Relaxed point defects in Sr2ZnP2 (Cmc21)

Each is one defect in a periodic cell, named by the atoms that it adds and removes. Nearby atoms may have rearranged, and its site needn't be the most stable one. Unless it was free, the lattice is the bulk crystal's, which may come from another functional.

One interstitial Zn atom (P20Sr20Zn11, charge +1, atomic moments summing to 0.5 μB), loosely relaxed in r2SCAN+rVV10:
51
Lattice="-2.0985 -8.0467 -7.3947 2.0985 -8.0467 7.3947 -8.3941 0 7.3947" pbc="T T T"
Sr -2.067 -8.569 -3.7
Zn -4.195 -6.394 -2.745
P -2.124 -5.413 -1.957
P -4.221 -9.218 -1.512
Sr -1.969 -11.435 -1.142
Sr -2.13 -7.653 -0.032
Sr -6.287 -7.525 0.001
Zn -4.217 -9.647 1.145
Zn 0.037 -9.569 1.089
Zn -8.406 -9.546 1.082
Zn -2.111 -1.451 1.105
P -6.311 -10.709 1.725
P -2.072 -10.719 1.7
P -4.155 -2.633 1.705
P -0.01 -2.632 1.653
Sr -2.084 -4.89 2.023
P -2.095 -15.057 2.193
P -4.209 -7.119 2.152
P 0.014 -7.092 2.161
P -8.387 -7.035 2.203
Sr -6.273 -4.715 2.401
Sr -4.203 -12.746 2.495
Sr 0.046 -12.744 2.499
Sr -6.301 -8.588 3.73
Sr -2.092 -8.588 3.693
Sr -4.236 -0.481 3.696
Zn -2.134 -2.855 4.131
Zn -6.293 -14.523 4.736
Zn -4.213 -6.466 4.658
Zn 0.013 -6.471 4.653
Zn -8.402 -6.506 4.76
P -2.12 -5.237 5.153
P -8.376 -13.436 5.319
P -6.336 -5.389 5.31
P -4.184 -13.441 5.379
P -8.383 -9.065 5.908
P -4.161 -8.977 5.905
P -0.024 -8.972 5.905
P -6.299 -0.986 5.921
Sr -6.266 -11.344 6.142
Sr -8.423 -3.268 6.12
Sr -2.12 -11.304 6.168
Sr -4.373 -3.371 6.273
Sr -2.094 -7.344 7.347
Sr -8.39 -15.505 7.394
Sr -6.299 -7.476 7.378
Zn -4.173 -9.512 8.461
P -6.26 -10.688 9.059
P -4.204 -7.018 9.571
Sr -6.32 -4.705 9.832
Sr -6.279 -8.584 11.104

P in place of one Sr atom (P21Sr19Zn10, charge +1), relaxed in r2SCAN+rVV10:
50
Lattice="-2.0985 -8.0467 -7.3947 2.0985 -8.0467 7.3947 -8.3941 0 7.3947" pbc="T T T"
Sr -2.101 -8.567 -3.693
Zn -4.228 -6.551 -2.663
P -2.101 -5.398 -2.152
P -4.271 -9.05 -1.462
Sr -2.157 -11.352 -1.227
Sr -2.093 -7.473 -0.016
Sr -6.31 -7.462 0.072
Zn -0.002 -9.682 0.984
Zn -4.201 -9.57 1.086
Zn -8.502 -9.415 1.219
Zn -1.991 -1.364 1.19
P -4.173 -2.623 1.606
P -6.31 -10.687 1.681
P -2.072 -10.72 1.676
P 0.01 -2.675 1.712
Sr 0.003 -13.066 2.083
P -4.16 -7.063 2.229
P 0.008 -6.991 2.205
P -2.194 -15.168 2.294
P -8.32 -7.101 2.274
Sr -2.117 -4.682 2.441
Sr -4.162 -12.749 2.471
Sr -6.268 -4.732 2.459
Sr -6.252 -8.623 3.743
Sr -2.047 -8.596 3.689
Sr -4.27 -0.602 3.723
Zn -0.067 -6.415 4.639
Zn -6.221 -14.487 4.654
Zn -8.368 -6.49 4.69
Zn -4.173 -6.515 4.753
P -4.194 -13.424 5.388
P -6.284 -5.384 5.378
P -2.11 -5.375 5.371
P -8.4 -13.732 5.587
P -8.394 -9.121 5.908
P -4.103 -9.045 5.912
P 0.263 -8.79 6.043
P -6.557 -0.757 6.042
Sr -2.065 -11.425 6.119
Sr -6.263 -11.383 6.164
Sr -8.413 -3.371 6.194
Sr -4.211 -3.36 6.225
Sr -6.294 -7.52 7.403
Sr -2.088 -7.451 7.47
Zn -4.189 -9.657 8.387
P -6.285 -10.735 9.047
P -4.223 -6.989 9.624
Sr -6.293 -4.7 9.903
Sr -6.307 -8.603 11.015
P -6.299 -7.664 14.145

P in place of one Sr atom (P21Sr19Zn10, charge +3), loosely relaxed in r2SCAN+rVV10:
50
Lattice="-2.0985 -8.0467 -7.3947 2.0985 -8.0467 7.3947 -8.3941 0 7.3947" pbc="T T T"
P -2.137 -5.851 -4.453
Sr -2.118 -8.885 -3.667
Zn -4.337 -6.635 -2.381
P -2.138 -5.479 -2.344
P -4.219 -8.963 -1.498
Sr -2.048 -11.426 -1.132
Sr -2.096 -7.509 0.035
Sr -6.431 -7.522 0.055
Zn -8.438 -9.941 0.671
Zn -2.057 -1.869 0.654
Zn -4.206 -9.461 1.127
Zn 0.02 -9.573 1.255
P -0.008 -2.722 1.445
P -4.134 -2.581 1.546
P -6.334 -10.588 1.585
P -2.131 -10.567 1.66
P -4.292 -6.986 2.173
P -0.004 -6.992 2.176
P -1.869 -14.865 2.396
P -8.683 -6.797 2.41
Sr -6.292 -4.591 2.429
Sr -4.15 -12.609 2.512
Sr -2.112 -4.704 2.485
Sr -6.277 -8.588 3.733
Sr -2.102 -8.493 3.703
Sr -4.213 -0.56 3.687
Zn 0.024 -6.414 4.647
Zn -6.273 -14.443 4.656
Zn -4.194 -6.526 4.8
Zn -8.294 -6.644 4.973
P -8.384 -13.431 5.287
P -6.28 -5.395 5.35
P -4.236 -13.424 5.428
P -2.065 -5.391 5.351
P 0.029 -9.046 5.816
Sr -8.385 -3.299 5.798
P -6.293 -1.026 5.822
P -8.402 -8.976 5.884
P -4.187 -8.971 5.874
Sr -2.178 -11.3 5.974
Sr -4.137 -3.354 6.089
Sr -6.353 -11.352 6.225
Sr -8.394 -15.513 7.351
Sr -6.255 -7.481 7.444
Sr -2.007 -7.491 7.396
Zn -4.193 -9.543 8.405
P -6.251 -10.619 9.08
P -4.065 -6.953 9.574
Sr -6.257 -4.703 9.795
Sr -6.249 -8.477 11.057

P in place of one Sr atom (P21Sr19Zn10, charge -1), relaxed in r2SCAN+rVV10:
50
Lattice="-2.0985 -8.0467 -7.3947 2.0985 -8.0467 7.3947 -8.3941 0 7.3947" pbc="T T T"
Sr -2.051 -8.774 -3.729
Zn -4.168 -6.671 -2.237
P -2.152 -5.432 -1.857
P -4.188 -9.089 -1.455
Sr -2.023 -11.475 -1.169
Sr -2.095 -7.594 0.078
Sr -6.533 -7.801 0.171
Zn -2.075 -1.575 0.956
P 0.1 -14.863 1.104
Zn -4.141 -9.652 1.14
Zn 0.06 -9.534 1.085
P -0.038 -2.708 1.49
P -4.189 -2.632 1.643
P -6.106 -10.771 1.711
P -2.013 -10.682 1.699
P -1.893 -15.195 2.136
P -4.243 -7.076 2.216
P 0.024 -7.038 2.162
Sr -2.096 -4.731 2.335
P -8.501 -6.859 2.436
Sr -6.257 -4.681 2.413
Sr -4.09 -12.789 2.582
Sr 0.09 -12.501 2.693
Sr -6.315 -8.669 3.733
Sr -2.039 -8.568 3.737
Sr -4.117 -0.553 3.702
Zn -4.188 -6.555 4.708
Zn 0.083 -6.466 4.74
Zn -6.295 -14.659 4.842
Zn -8.461 -6.572 4.89
P -8.35 -13.442 5.222
P -6.292 -5.442 5.324
P -2.075 -5.397 5.27
P -4.181 -13.585 5.505
P -6.307 -1.048 5.699
P -8.38 -9.07 5.933
P -4.163 -9.062 5.886
P 0.088 -9.09 5.885
Sr -8.395 -3.424 6.032
Sr -6.304 -11.45 6.16
Sr -2.12 -11.372 6.173
Sr -4.19 -3.382 6.22
Sr -1.998 -7.481 7.333
Sr -6.243 -7.508 7.396
Zn -7.813 -0.803 7.487
Zn -4.135 -9.496 8.48
P -6.225 -10.632 9.043
P -4.065 -7.05 9.53
Sr -6.206 -4.652 9.724
Sr -6.278 -8.51 11.093

P in place of one Sr atom (P21Sr19Zn10, charge -3), relaxed in r2SCAN+rVV10:
50
Lattice="-2.0985 -8.0467 -7.3947 2.0985 -8.0467 7.3947 -8.3941 0 7.3947" pbc="T T T"
Sr -2.172 -8.582 -3.847
Zn -4.145 -6.583 -2.388
P -2.039 -5.402 -2.054
P -4.177 -9.095 -1.543
Sr -2.033 -11.386 -1.34
Sr -2.07 -7.541 -0.067
Sr -6.33 -7.783 0.147
Zn -9.486 -8.616 0.647
Zn -1.97 -1.767 0.707
P -1.293 -15.57 0.805
Zn -4.072 -9.75 0.993
Zn 0.074 -9.479 1.005
P -6.155 -10.707 1.6
P -1.979 -10.691 1.592
P 0.056 -2.753 1.577
P -4.122 -2.592 1.611
P 0.07 -7.07 1.9
Sr 0.061 -12.864 2.227
P -8.325 -7.003 2.231
P -4.125 -7.017 2.172
Sr -6.223 -4.738 2.276
Sr -1.987 -4.761 2.44
P -2.267 -14.709 2.571
Sr -4.255 -12.665 2.637
Sr -6.237 -8.636 3.618
Sr -1.916 -8.468 3.634
Sr -4.284 -0.494 3.729
Zn -8.368 -6.579 4.692
Zn -4.096 -6.563 4.718
P -6.223 -5.387 5.22
Zn -6.326 -14.638 5.283
P -8.31 -13.411 5.336
P -1.968 -5.506 5.394
P -4.18 -13.529 5.583
P 0.038 -9.292 5.652
P -8.37 -9.063 5.752
P -4.131 -9.075 5.783
Zn 0.363 -6.774 5.858
P -6.377 -0.912 5.873
Sr -8.304 -3.351 6.04
Sr -2.066 -11.397 6.083
Sr -6.266 -11.345 6.14
Sr -4.135 -3.401 6.16
Sr -6.233 -7.491 7.244
Sr -2.036 -7.616 7.482
Zn -4.184 -9.522 8.441
P -6.233 -10.654 9.03
P -4.19 -7.063 9.433
Sr -6.212 -4.714 9.775
Sr -6.317 -8.403 11.043

P in place of one Sr atom (P21Sr19Zn10, charge -5), loosely relaxed in r2SCAN+rVV10:
50
Lattice="-2.0985 -8.0467 -7.3947 2.0985 -8.0467 7.3947 -8.3941 0 7.3947" pbc="T T T"
Sr -2.171 -8.68 -3.833
Zn -4.196 -6.555 -2.563
P -2.1 -5.405 -1.908
P -4.187 -9.137 -1.47
Sr -2.042 -11.529 -1.355
P -0.151 -13.562 -0.349
Sr -2.15 -7.598 0.026
Sr -6.392 -7.727 0.161
Zn -9.373 -8.95 0.776
Zn -4.131 -9.856 0.96
Zn -0.022 -9.658 1.081
P -6.114 -10.833 1.645
P -2.076 -10.758 1.668
P -4.328 -2.82 1.696
P 0.122 -2.968 1.916
P -0.041 -7.148 2.105
P -4.248 -7.059 2.286
P -2.185 -15.015 2.39
Sr 0.022 -12.9 2.424
P -8.325 -7.07 2.449
Sr -2.11 -4.742 2.429
Sr -4.149 -12.824 2.613
Sr -6.365 -4.802 2.587
Sr -6.325 -8.81 3.72
Sr -2.153 -8.652 3.68
Sr -4.114 -0.725 3.662
Zn -0.06 -6.636 4.593
Zn -6.192 -14.82 4.798
Zn -8.387 -6.602 4.839
Zn -4.255 -6.569 4.784
P -8.324 -13.666 4.939
P -2.139 -5.501 5.354
P -4.197 -13.561 5.538
P -6.33 -5.422 5.558
P 0.007 -8.875 5.814
P -6.267 -1.062 5.832
P -4.2 -9.164 5.908
P -8.427 -9.145 5.934
Sr -2.093 -11.387 6.247
Sr -4.211 -3.373 6.172
Sr -6.401 -11.605 6.266
Sr -8.497 -3.183 6.398
Sr -6.285 -7.679 7.417
Sr -2.01 -7.63 7.476
Zn 1.218 -7.724 7.716
Zn -4.201 -9.697 8.542
P -6.315 -10.734 9.108
P -4.133 -7.201 9.566
Sr -6.143 -4.81 9.583
Sr -6.28 -8.622 11.112

P in place of one Sr atom (P21Sr19Zn10, charge +2, atomic moments summing to 0.5 μB), loosely relaxed in r2SCAN+rVV10:
50
Lattice="-2.0985 -8.0467 -7.3947 2.0985 -8.0467 7.3947 -8.3941 0 7.3947" pbc="T T T"
P -2.117 -5.723 -4.551
Sr -2.111 -8.818 -3.667
Zn -4.312 -6.635 -2.421
P -2.125 -5.489 -2.375
P -4.219 -8.977 -1.496
Sr -2.056 -11.406 -1.125
Sr -6.418 -7.52 0.05
Sr -2.095 -7.491 0.011
Zn -8.445 -9.918 0.693
Zn -2.055 -1.854 0.666
Zn -4.199 -9.478 1.108
Zn 0.012 -9.596 1.221
P -0.012 -2.723 1.475
P -4.135 -2.595 1.548
P -6.337 -10.607 1.598
P -2.131 -10.589 1.683
P -4.284 -6.989 2.18
P -0.008 -6.99 2.177
P -1.889 -14.86 2.385
P -8.637 -6.817 2.392
Sr -6.298 -4.607 2.442
Sr -4.155 -12.625 2.508
Sr -2.116 -4.704 2.499
Sr -6.292 -8.595 3.732
Sr -2.103 -8.504 3.696
Sr -4.199 -0.563 3.68
Zn -6.268 -14.452 4.663
Zn 0.018 -6.411 4.652
Zn -4.202 -6.528 4.796
Zn -8.301 -6.643 4.948
P -8.385 -13.427 5.292
P -4.23 -13.427 5.431
P -6.282 -5.392 5.372
P -2.074 -5.391 5.364
P 0.031 -9.033 5.823
Sr -8.396 -3.304 5.819
P -6.298 -1.02 5.829
P -8.403 -8.993 5.89
P -4.185 -8.985 5.878
Sr -2.16 -11.307 5.965
Sr -4.143 -3.347 6.103
Sr -6.352 -11.355 6.248
Sr -8.396 -15.493 7.368
Sr -6.267 -7.505 7.438
Sr -2.013 -7.491 7.406
Zn -4.194 -9.561 8.399
P -6.253 -10.633 9.101
P -4.079 -6.963 9.579
Sr -6.263 -4.703 9.803
Sr -6.256 -8.485 11.058

P in place of one Sr atom (P21Sr19Zn10, charge -2, atomic moments summing to 0.5 μB), loosely relaxed in r2SCAN+rVV10:
50
Lattice="-2.0985 -8.0467 -7.3947 2.0985 -8.0467 7.3947 -8.3941 0 7.3947" pbc="T T T"
Sr -2.159 -8.586 -3.832
Zn -4.169 -6.627 -2.385
P -2.073 -5.407 -2.122
P -4.176 -9.084 -1.54
Sr -2.034 -11.357 -1.316
Sr -2.064 -7.515 -0.074
Sr -6.326 -7.78 0.136
P -1.222 -15.508 0.725
Zn -9.405 -8.715 0.681
Zn -1.96 -1.805 0.75
Zn -4.069 -9.705 1.042
Zn 0.071 -9.469 1.025
P -6.147 -10.711 1.606
P -1.976 -10.696 1.624
P 0.056 -2.763 1.582
P -4.113 -2.597 1.615
P 0.064 -7.063 1.914
Sr 0.089 -12.842 2.191
P -8.345 -7.015 2.208
P -4.125 -7.036 2.167
Sr -6.223 -4.746 2.27
P -2.26 -14.802 2.48
Sr -1.992 -4.773 2.46
Sr -4.247 -12.669 2.618
Sr -6.247 -8.637 3.612
Sr -1.918 -8.464 3.646
Sr -4.302 -0.523 3.741
Zn -8.37 -6.588 4.683
Zn -4.106 -6.561 4.709
P -6.229 -5.392 5.212
Zn -6.331 -14.643 5.271
P -8.31 -13.402 5.356
P -1.977 -5.485 5.4
P -4.178 -13.542 5.553
P 0.035 -9.223 5.749
P -8.367 -9.051 5.765
P -4.139 -9.071 5.791
Zn 0.296 -6.687 5.794
P -6.382 -0.926 5.876
Sr -8.308 -3.362 6.019
Sr -2.084 -11.401 6.08
Sr -6.261 -11.344 6.141
Sr -4.142 -3.396 6.171
Sr -6.234 -7.478 7.262
Sr -2.07 -7.608 7.456
Zn -4.183 -9.523 8.444
P -6.231 -10.649 9.042
P -4.172 -7.068 9.449
Sr -6.191 -4.717 9.793
Sr -6.317 -8.394 11.055

P in place of one Sr atom (P21Sr19Zn10, charge -4, atomic moments summing to 0.4 μB), loosely relaxed in r2SCAN+rVV10:
50
Lattice="-2.0985 -8.0467 -7.3947 2.0985 -8.0467 7.3947 -8.3941 0 7.3947" pbc="T T T"
Sr -2.167 -8.729 -3.757
Zn -4.19 -6.566 -2.57
P -2.104 -5.424 -1.941
P -4.188 -9.164 -1.457
Sr -2.042 -11.559 -1.234
Sr -2.154 -7.595 0.038
Sr -6.356 -7.706 0.134
Zn -9.243 -8.977 0.81
Zn -4.131 -9.84 0.992
Zn -0.023 -9.645 1.108
P -6.121 -10.838 1.64
P -2.069 -10.759 1.71
P -4.349 -2.825 1.72
P 0.097 -2.848 1.739
P -0.04 -7.119 2.108
P -4.239 -7.064 2.287
P -2.166 -15.054 2.387
Sr 0.016 -12.909 2.416
P -8.361 -7.126 2.396
Sr -2.104 -4.697 2.426
Sr -6.38 -4.826 2.545
Sr -4.153 -12.841 2.589
Sr -6.307 -8.817 3.72
Sr -2.143 -8.641 3.713
Sr -4.147 -0.722 3.696
Zn -0.064 -6.626 4.607
Zn -6.198 -14.767 4.781
Zn -8.405 -6.656 4.836
Zn -4.245 -6.57 4.773
P -8.358 -13.63 4.958
P -2.134 -5.49 5.356
P -4.188 -13.547 5.512
P -6.345 -5.445 5.5
P 0.042 -8.886 5.832
P -8.421 -9.161 5.944
P -4.206 -9.169 5.923
P -6.31 -1.001 5.874
Sr -2.092 -11.388 6.248
Sr -4.223 -3.374 6.164
Sr -8.466 -3.234 6.248
Sr -6.386 -11.596 6.286
P -8.484 -13.639 7.071
Sr -6.285 -7.662 7.418
Sr -2.026 -7.637 7.476
Zn 1.179 -7.74 7.704
Zn -4.213 -9.698 8.555
P -6.325 -10.729 9.134
P -4.137 -7.176 9.568
Sr -6.184 -4.762 9.599
Sr -6.281 -8.578 11.104

P in place of one Zn atom (P21Sr20Zn9, charge +3), loosely relaxed in r2SCAN+rVV10:
50
Lattice="-2.0985 -8.0467 -7.3947 2.0985 -8.0467 7.3947 -8.3941 0 7.3947" pbc="T T T"
Sr -2.056 -8.564 -3.633
Zn -4.197 -6.511 -2.687
P -2.095 -5.336 -2.098
P -4.176 -9.053 -1.473
Sr -2.143 -11.428 -1.35
Sr -2.185 -7.407 -0.071
Sr -6.309 -7.485 -0.006
Zn -8.359 -9.657 1.037
Zn -4.227 -9.465 1.04
P -0.012 -9.449 0.988
Zn -2.104 -1.484 1.128
P -1.883 -10.566 1.561
P -6.235 -10.72 1.705
P 0.027 -2.672 1.74
P -4.229 -2.649 1.662
P -0.003 -7.408 1.992
P -2.098 -15.13 2.216
P -4.199 -7.075 2.201
P -8.368 -7.013 2.225
Sr -0.041 -12.826 2.386
Sr -6.268 -4.713 2.37
Sr -2.115 -4.719 2.428
Sr -4.175 -12.795 2.455
Sr -4.189 -0.589 3.741
Sr -6.319 -8.587 3.751
Sr -2.108 -8.593 3.77
Zn -8.383 -6.183 4.523
Zn -4.208 -6.517 4.716
Zn -6.275 -14.624 4.787
Zn 0.004 -6.629 5.182
P -8.418 -13.515 5.322
P -4.188 -13.459 5.335
P -2.094 -5.463 5.312
P -6.293 -5.337 5.291
P -4.217 -9.061 5.91
P -6.284 -1.02 5.937
P -0.002 -9.015 5.975
Sr -6.28 -11.449 6.093
Sr -4.175 -3.319 6.141
Sr -2.12 -11.368 6.17
P -8.395 -9.189 6.162
Sr -8.41 -3.293 6.214
Sr -6.222 -7.417 7.318
Sr -2.141 -7.505 7.446
Sr -8.336 -15.571 7.462
Zn -4.217 -9.488 8.442
P -6.526 -10.589 8.981
P -4.215 -7.087 9.621
Sr -6.258 -4.75 9.837
Sr -6.293 -8.607 11.169

P in place of one Zn atom (P21Sr20Zn9, charge +1), loosely relaxed in r2SCAN+rVV10:
50
Lattice="-2.0985 -8.0467 -7.3947 2.0985 -8.0467 7.3947 -8.3941 0 7.3947" pbc="T T T"
Sr -2.059 -8.588 -3.639
Zn -4.168 -6.566 -2.637
P -2.075 -5.422 -2.056
P -4.151 -9.009 -1.47
Sr -2.171 -11.461 -1.286
Sr -0.019 -15.605 0.024
Sr -6.301 -7.467 -0.018
Sr -1.93 -7.493 0.101
P 0.011 -9.792 0.723
Zn -4.199 -9.44 1.009
Zn -8.369 -9.577 1.056
Zn -2.114 -1.524 1.081
P -1.926 -10.679 1.55
P -6.21 -10.676 1.676
P -4.268 -2.637 1.652
P 0.019 -2.602 1.7
P -2.098 -15.144 2.217
P -8.375 -7.057 2.215
P -4.183 -7.075 2.194
Sr -0.027 -12.865 2.375
Sr -4.188 -12.824 2.386
P 0.004 -6.702 2.392
Sr -6.25 -4.752 2.41
Sr -2.129 -4.644 2.536
Sr -6.29 -8.586 3.743
Sr -2.02 -8.541 3.704
Sr -4.204 -0.566 3.715
Zn -8.383 -6.234 4.534
Zn -0.003 -6.349 4.749
Zn -6.319 -14.632 4.772
Zn -4.205 -6.57 4.837
P -4.165 -13.485 5.284
P -6.319 -5.419 5.355
P -2.177 -5.389 5.443
P -8.364 -13.471 5.464
P -8.378 -9.412 5.92
P -0.021 -9.106 5.942
P -4.217 -9.005 5.915
P -6.305 -1.006 5.898
Sr -6.204 -11.482 6.082
Sr -2.108 -11.393 6.161
Sr -8.412 -3.325 6.228
Sr -4.228 -3.311 6.171
Sr -2.089 -7.507 7.416
Sr -6.465 -7.489 7.498
Zn -4.224 -9.464 8.412
P -6.432 -10.731 8.945
P -4.237 -7.084 9.6
Sr -6.263 -4.624 9.965
Sr -6.402 -8.575 11.088

P in place of one Zn atom (P21Sr20Zn9, charge +2, atomic moments summing to 0.5 μB), relaxed in r2SCAN+rVV10:
50
Lattice="-2.0985 -8.0467 -7.3947 2.0985 -8.0467 7.3947 -8.3941 0 7.3947" pbc="T T T"
Sr -2.06 -8.569 -3.628
Zn -4.177 -6.558 -2.63
P -2.075 -5.407 -2.057
P -4.163 -9.017 -1.459
Sr -2.175 -11.462 -1.296
Sr -0.013 -15.582 0.022
Sr -6.312 -7.463 -0.013
Sr -2 -7.47 0.071
P 0.01 -9.796 0.804
Zn -8.378 -9.595 1.047
Zn -4.231 -9.433 1.025
Zn -2.107 -1.512 1.085
P -1.911 -10.661 1.565
P -4.254 -2.637 1.648
P -6.223 -10.683 1.686
P 0.02 -2.627 1.729
P -2.102 -15.141 2.224
P -4.191 -7.085 2.201
P -8.376 -7.041 2.212
P -0.004 -6.8 2.331
Sr -0.037 -12.879 2.39
Sr -4.193 -12.829 2.398
Sr -6.238 -4.741 2.403
Sr -2.145 -4.661 2.507
Sr -6.305 -8.581 3.747
Sr -2.05 -8.563 3.723
Sr -4.197 -0.574 3.718
Zn -8.381 -6.19 4.51
Zn -6.314 -14.627 4.767
Zn -4.206 -6.558 4.807
Zn 0.001 -6.43 4.768
P -4.174 -13.48 5.295
P -6.313 -5.405 5.34
P -8.382 -13.461 5.414
P -2.155 -5.402 5.392
P -0.014 -9.086 5.934
P -4.22 -9.012 5.907
P -6.297 -1.004 5.909
P -8.382 -9.35 6.05
Sr -6.213 -11.475 6.079
Sr -2.109 -11.39 6.163
Sr -8.405 -3.315 6.233
Sr -4.219 -3.32 6.17
Sr -2.08 -7.493 7.406
Sr -6.395 -7.461 7.466
Zn -4.186 -9.452 8.4
P -6.464 -10.703 8.955
P -4.221 -7.098 9.597
Sr -6.238 -4.671 9.911
Sr -6.364 -8.596 11.107

Sr in place of one P atom (P19Sr21Zn10, charge +1), loosely relaxed in r2SCAN+rVV10:
50
Lattice="-2.0985 -8.0467 -7.3947 2.0985 -8.0467 7.3947 -8.3941 0 7.3947" pbc="T T T"
Sr -2.11 -8.366 -3.631
Zn -4.231 -6.235 -2.414
Sr -2.173 -11.234 -1.371
P -4.173 -9.053 -1.396
Sr -2.105 -7.254 -0.137
Sr -6.286 -7.475 0.014
Zn -2.126 -2.179 0.897
Sr 0.061 -13.005 0.957
Zn -0.054 -9.556 1.006
Zn -4.139 -9.513 1.105
Zn -8.327 -9.524 1.192
P -2.022 -10.762 1.667
P -6.27 -10.682 1.776
P -4.228 -2.682 1.876
P 0.014 -2.691 1.884
P -8.443 -7.067 2.063
P -4.155 -7.088 2.22
P -0.008 -7.031 2.206
P -1.988 -14.792 2.285
Sr -4.187 -12.761 2.439
Sr -6.359 -4.772 2.532
Sr -2.178 -4.807 2.648
Sr -2.076 -8.66 3.745
Sr -6.334 -8.456 3.737
Sr -4.051 -0.445 3.78
Sr -0.114 -12.202 3.895
Zn -0.016 -6.272 4.531
Zn -6.368 -14.703 4.82
Zn -4.075 -6.591 4.875
Zn -8.4 -6.245 4.914
P -4.428 -13.475 5.335
P -8.457 -13.624 5.431
P -6.078 -5.463 5.383
P -2.008 -5.512 5.503
Sr -6.314 -11.244 5.942
P -0.029 -9.811 5.881
P -6.263 -1.073 5.911
P -8.414 -9.042 5.956
P -4.173 -9.034 5.961
Sr -4.103 -3.323 6.209
Sr -2.541 -11.503 6.486
Sr -8.009 -3.505 6.455
Sr 1.924 -7.974 7.384
Sr -6.283 -7.506 7.434
Sr -1.939 -7.672 7.522
Zn -4.234 -9.533 8.623
P -6.372 -10.78 9.04
P -4.188 -7.172 9.632
Sr -6.194 -4.766 9.911
Sr -6.335 -8.686 11.131

Sr in place of one P atom (P19Sr21Zn10, charge +3), loosely relaxed in r2SCAN+rVV10:
50
Lattice="-2.0985 -8.0467 -7.3947 2.0985 -8.0467 7.3947 -8.3941 0 7.3947" pbc="T T T"
Sr -2.127 -8.465 -3.651
Zn -4.338 -6.521 -2.547
Sr -2.177 -11.186 -1.377
P -4.188 -8.913 -1.418
Sr -2.077 -7.305 -0.014
Sr -6.336 -7.457 0.09
Zn -2.123 -2.204 0.867
Sr 0.051 -12.964 0.958
Zn -0.025 -9.517 1.043
Zn -4.147 -9.471 1.137
Zn -8.342 -9.587 1.159
P -2.02 -10.711 1.647
P -6.26 -10.672 1.719
P -4.218 -2.686 1.847
P 0.014 -2.702 1.858
P -8.461 -6.975 2.237
P 0.007 -7.013 2.247
P -4.16 -7.062 2.251
P -1.985 -14.765 2.387
Sr -4.187 -12.733 2.45
Sr -6.341 -4.74 2.523
Sr -2.158 -4.789 2.668
Sr -6.276 -8.531 3.723
Sr -2.071 -8.625 3.773
Sr -4.142 -0.53 3.77
Sr -0.092 -12.136 3.856
Zn -0.005 -6.244 4.567
Zn -6.331 -14.699 4.843
Zn -8.322 -6.514 4.83
Zn -4.125 -6.575 4.857
P -4.316 -13.477 5.374
P -6.175 -5.421 5.384
P -8.426 -13.597 5.465
P -2.028 -5.475 5.524
P -0.023 -9.792 5.875
P -8.402 -8.973 5.932
Sr -6.272 -11.23 5.99
P -4.172 -8.997 5.988
P -6.275 -1.038 5.966
Sr -4.106 -3.322 6.175
Sr -8.043 -3.484 6.432
Sr -2.509 -11.443 6.472
Sr 1.919 -7.951 7.439
Sr -1.935 -7.643 7.548
Sr -6.277 -7.457 7.465
Zn -4.242 -9.51 8.616
P -6.377 -10.75 9.052
P -4.18 -7.146 9.664
Sr -6.182 -4.748 9.934
Sr -6.331 -8.655 11.165

Sr in place of one P atom (P19Sr21Zn10, charge +5), relaxed in r2SCAN+rVV10:
50
Lattice="-2.0985 -8.0467 -7.3947 2.0985 -8.0467 7.3947 -8.3941 0 7.3947" pbc="T T T"
Sr -2.13 -8.512 -3.688
Zn -4.563 -6.65 -2.602
Sr -2.198 -11.179 -1.389
P -4.203 -8.839 -1.431
Sr -6.408 -7.451 0.141
Sr -2.1 -7.352 0.078
Zn -2.12 -2.309 0.78
Sr 0.033 -12.959 0.89
Zn -8.355 -9.774 1.053
Zn -4.182 -9.456 1.136
Zn -0.005 -9.462 1.082
P -2.018 -10.673 1.602
P -6.269 -10.697 1.691
P -4.203 -2.709 1.765
P 0.01 -2.727 1.821
P 0.013 -7.005 2.241
P -4.177 -7.069 2.26
P -8.5 -6.804 2.388
P -1.951 -14.694 2.477
Sr -4.187 -12.718 2.466
Sr -6.325 -4.686 2.523
Sr -2.174 -4.801 2.685
Sr -0.077 -12.051 3.737
Sr -6.197 -8.619 3.687
Sr -2.05 -8.63 3.774
Sr -4.221 -0.658 3.758
Zn 0.005 -6.236 4.553
Zn -8.055 -6.685 4.747
Zn -6.32 -14.691 4.82
Zn -4.1 -6.618 4.878
P -4.365 -13.457 5.421
P -6.147 -5.428 5.378
P -8.422 -13.609 5.452
P -2.01 -5.497 5.545
P -0.01 -9.905 5.827
P -8.412 -8.851 5.909
Sr -6.315 -11.207 5.978
P -4.175 -8.97 5.983
P -6.278 -1.048 5.993
Sr -4.082 -3.35 6.199
Sr -2.572 -11.386 6.387
Sr -7.984 -3.459 6.387
Sr 1.903 -7.988 7.431
Sr -6.249 -7.437 7.482
Sr -1.922 -7.661 7.584
Zn -4.251 -9.513 8.58
P -6.392 -10.729 9.014
P -4.154 -7.156 9.68
Sr -6.17 -4.779 9.929
Sr -6.324 -8.658 11.165
